Relaxed structures: P4/nmm SrHCl(101) on Fd-3m Ge(100)

1 cell of SrHCl(101) on 2 of Ge(100), with [010] along [011]; the film is strained by −0.7% and −2.1% in the plane and +0.9% along its normal. The learned potential PET-MAD placed the film on the substrate, for up to three pairs of terminations. DFT then relaxed up to 6 Å on each side of the interface, with the rest of the substrate held and the rest of the film rigid, and the same atoms of each slab alone.

The interface (12 Cl, 32 Ge, 16 H and 12 Sr atoms), relaxed in r2SCAN+rVV10:
72
Lattice="4.0008 0 0 0 8.0016 0 0 0 57.6" pbc="T T F"
H 1.194 2.016 6.695
H 2.812 2.007 6.7
H 1.194 6.016 6.695
H 2.812 6.008 6.7
Ge 0.005 2.009 7.639
Ge 0.005 6.01 7.639
Ge 0.003 0.008 9.016
Ge 0.003 4.009 9.016
Ge 2.004 0.005 10.426
Ge 2.004 4.005 10.426
Ge 2.001 2.005 11.847
Ge 2.001 6.005 11.847
Ge 0 2 13.263
Ge 0 6.001 13.263
Ge 0 0 14.678
Ge 0 4.001 14.678
Ge 2 0 16.092
Ge 2 4.001 16.092
Ge 2 2 17.507
Ge 2 6.001 17.507
Ge 0 2 18.921
Ge 0 6.001 18.921
Ge 0 0 20.336
Ge 0 4.001 20.336
Ge 2 0 21.75
Ge 2 4.001 21.75
Ge 2 2 23.165
Ge 2 6.001 23.165
Ge 4 1.944 24.586
Ge 3.999 6.032 24.578
Ge 0.016 3.991 25.9
Ge 0.049 7.982 26.102
Ge 2 4.116 27.298
Ge 2.047 7.842 27.585
Ge 1.928 2.111 28.621
Ge 2.005 5.8 29.034
H 3.06 2.45 29.753
Cl 3.984 7.979 30.774
Sr 3.987 5.312 31.719
Sr 1.979 1.538 31.815
H 1.981 3.907 32.401
Cl 1.989 6.97 33.354
Cl 3.984 1.879 33.972
H 3.989 4.956 34.395
Sr 1.988 3.834 35.126
Sr 3.99 7.188 35.542
H 1.989 6.001 36.24
Cl 1.989 1.118 36.758
Cl 3.99 3.907 37.475
H 3.988 7.034 38.007
Sr 1.99 5.836 38.728
Sr 3.989 1.25 39.064
H 1.989 0.057 39.793
Cl 1.989 3.176 40.31
Cl 3.99 5.965 41.028
H 3.988 1.09 41.56
Sr 1.99 7.894 42.281
Sr 3.989 3.308 42.617
H 1.989 2.115 43.346
Cl 1.989 5.234 43.863
Cl 3.99 0.021 44.581
H 3.988 3.147 45.113
Sr 1.99 1.931 45.825
Sr 3.99 5.371 46.206
H 1.99 4.164 46.885
Cl 1.99 7.258 47.464
Cl 3.991 2.068 48.052
H 3.988 5.133 48.757
Sr 1.991 3.94 49.333
Sr 3.992 7.471 49.846
H 1.991 6.12 50.487
Cl 1.991 1.411 50.908

The strained slab of P4/nmm SrHCl(101) alone (12 Cl, 12 H and 12 Sr atoms), relaxed in r2SCAN+rVV10:
36
Lattice="4.0008 0 0 0 8.0016 0 0 0 33.6" pbc="T T F"
Cl 4 7.689 6.575
H 4 2.994 6.989
Sr 1.999 1.614 7.654
Sr 0 5.165 8.144
H 2 3.966 8.715
Cl 2 7.04 9.415
Cl 0 1.847 10.008
H 0 4.943 10.59
Sr 2 3.728 11.289
Sr 0 7.183 11.657
H 2.001 5.964 12.367
Cl 2 1.081 12.884
Cl 0.001 3.87 13.602
H 3.999 6.997 14.134
Sr 2.001 5.799 14.855
Sr 4 1.214 15.191
H 2.001 0.021 15.92
Cl 2 3.139 16.437
Cl 0.001 5.928 17.155
H 3.999 1.053 17.687
Sr 2.001 7.857 18.408
Sr 4 3.271 18.744
H 2.001 2.078 19.473
Cl 2 5.197 19.99
Cl 0.001 7.986 20.708
H 3.999 3.111 21.24
Sr 2.002 1.895 21.952
Sr 0 5.335 22.333
H 2.001 4.128 23.011
Cl 2.001 7.222 23.591
Cl 0.002 2.031 24.179
H 4 5.097 24.884
Sr 2.002 3.903 25.46
Sr 0.002 7.434 25.973
H 2.002 6.083 26.614
Cl 2.003 1.374 27.035
